Relaxed structures: Ti4Ga5Sn

In Ti4Ga5Sn, one Ga atom in 15 (next to 5 Ga, 1 Sn and 6 Ti) was replaced by Ge or Hg. All runs used one cell of 30 atoms, in which the atoms and the lattice relaxed.

Ge substituting for Ga (next to 5 Ga, 1 Sn and 6 Ti) in Ti4Ga5Sn (P4/m), 1 in 15, relaxed in r2SCAN:
30
Lattice="6.3684 -0.0124 0 -0.0124 6.3878 0 0 0 11.9894" pbc="T T T"
Ti 1.208 2.33 0.009
Ti 5.175 4.063 0.016
Ti 2.281 5.168 0.032
Ga 2.011 0.634 1.998
Ga 5.76 1.933 1.998
Sn 3.221 3.171 1.998
Ge 0.605 4.327 1.998
Ga 4.33 5.782 1.998
Ga 6.358 0.014 4.04
Ti 4.036 1.2 4.001
Ti 1.208 2.33 3.987
Ti 5.175 4.063 3.98
Ti 2.281 5.168 3.965
Ga 2.005 0.602 5.992
Ga 5.756 2.005 5.995
Sn 3.178 3.193 5.982
Ga 0.604 4.38 5.993
Ga 4.352 5.764 5.993
Ga 6.367 -0.01 7.993
Ti 4.031 1.201 7.993
Ti 1.202 2.341 7.993
Ti 5.156 4.038 7.993
Ti 2.32 5.175 7.993
Ga 2.005 0.602 9.994
Ga 5.756 2.005 9.991
Sn 3.178 3.193 10.003
Ga 0.604 4.38 9.993
Ga 4.352 5.764 9.993
Ga 6.358 0.014 11.946
Ti 4.036 1.2 11.985

Ge substituting for Ga (next to 5 Ga, 1 Sn and 6 Ti) in Ti4Ga5Sn (P4/m), 1 in 15, relaxed in PBEsol:
30
Lattice="6.3406 -0.0128 0 -0.0128 6.362 0 0 0 11.8586" pbc="T T T"
Ti 1.203 2.323 0.009
Ti 5.152 4.043 0.017
Ti 2.272 5.144 0.034
Ga 1.997 0.629 1.976
Ga 5.735 1.925 1.976
Sn 3.205 3.158 1.976
Ge 0.599 4.319 1.976
Ga 4.317 5.759 1.976
Ti 1.203 2.323 3.944
Ti 5.152 4.043 3.936
Ti 2.272 5.144 3.919
Ga 6.331 0.011 3.992
Ti 4.017 1.196 3.957
Ga 1.993 0.599 5.926
Ga 5.732 1.993 5.93
Sn 3.164 3.18 5.916
Ga 0.601 4.366 5.928
Ga 4.336 5.741 5.927
Ga 0 0.002 7.906
Ti 4.011 1.197 7.906
Ti 1.199 2.335 7.906
Ti 5.131 4.019 7.906
Ti 2.314 5.153 7.906
Ga 1.993 0.599 9.885
Ga 5.732 1.993 9.881
Sn 3.164 3.18 9.895
Ga 0.601 4.366 9.883
Ga 4.336 5.741 9.885
Ga 6.331 0.011 11.819
Ti 4.017 1.196 11.854

Hg substituting for Ga (next to 5 Ga, 1 Sn and 6 Ti) in Ti4Ga5Sn (P4/m), 1 in 15, relaxed in r2SCAN:
30
Lattice="6.3868 0.0141 0 0.0141 6.37 0 0 0 12.1123" pbc="T T T"
Ga 2.014 0.621 2.019
Ga 5.782 1.959 2.019
Sn 3.227 3.185 2.019
Hg 0.61 4.408 2.019
Ga 4.372 5.775 2.019
Ti 4.055 1.213 4.064
Ti 1.215 2.316 4.067
Ti 5.127 4.032 4.107
Ti 2.412 5.199 4.11
Ga 0.021 6.348 4.065
Ga 2.007 0.625 6.08
Ga 5.779 2.013 6.071
Sn 3.19 3.189 6.083
Ga 0.614 4.372 6.064
Ga 4.398 5.785 6.084
Ga 0 0.003 8.075
Ti 4.054 1.223 8.075
Ti 1.213 2.336 8.075
Ti 5.186 4.055 8.075
Ti 2.348 5.175 8.075
Ga 2.007 0.625 10.069
Ga 5.779 2.013 10.079
Sn 3.19 3.189 10.066
Ga 0.614 4.372 10.085
Ga 4.398 5.785 10.066
Ti 5.127 4.032 12.043
Ti 2.412 5.199 12.039
Ti 4.055 1.213 12.086
Ti 1.215 2.316 12.082
Ga 0.021 6.348 12.084

Hg substituting for Ga (next to 5 Ga, 1 Sn and 6 Ti) in Ti4Ga5Sn (P4/m), 1 in 15, relaxed in PBEsol:
30
Lattice="6.3573 0.0152 0 0.0152 6.336 0 0 0 11.9907" pbc="T T T"
Ga 2.001 0.616 1.998
Ga 5.757 1.949 1.998
Sn 3.21 3.169 1.998
Hg 0.608 4.387 1.998
Ga 4.36 5.745 1.998
Ti 4.033 1.207 4.023
Ti 1.212 2.309 4.026
Ga 0.023 6.313 4.022
Ti 5.101 4.006 4.066
Ti 2.408 5.172 4.07
Ga 1.992 0.621 6.019
Ga 5.753 2 6.009
Sn 3.175 3.172 6.024
Ga 0.61 4.354 6.003
Ga 4.384 5.756 6.023
Ga 0 0.004 7.994
Ti 4.031 1.217 7.994
Ti 1.207 2.328 7.994
Ti 5.162 4.03 7.994
Ti 2.341 5.147 7.994
Ga 1.992 0.621 9.968
Ga 5.753 2 9.979
Sn 3.175 3.172 9.964
Ga 0.61 4.354 9.985
Ga 4.384 5.756 9.965
Ti 5.101 4.006 11.922
Ti 2.408 5.172 11.918
Ti 4.033 1.207 11.965
Ti 1.212 2.309 11.962
Ga 0.023 6.313 11.966
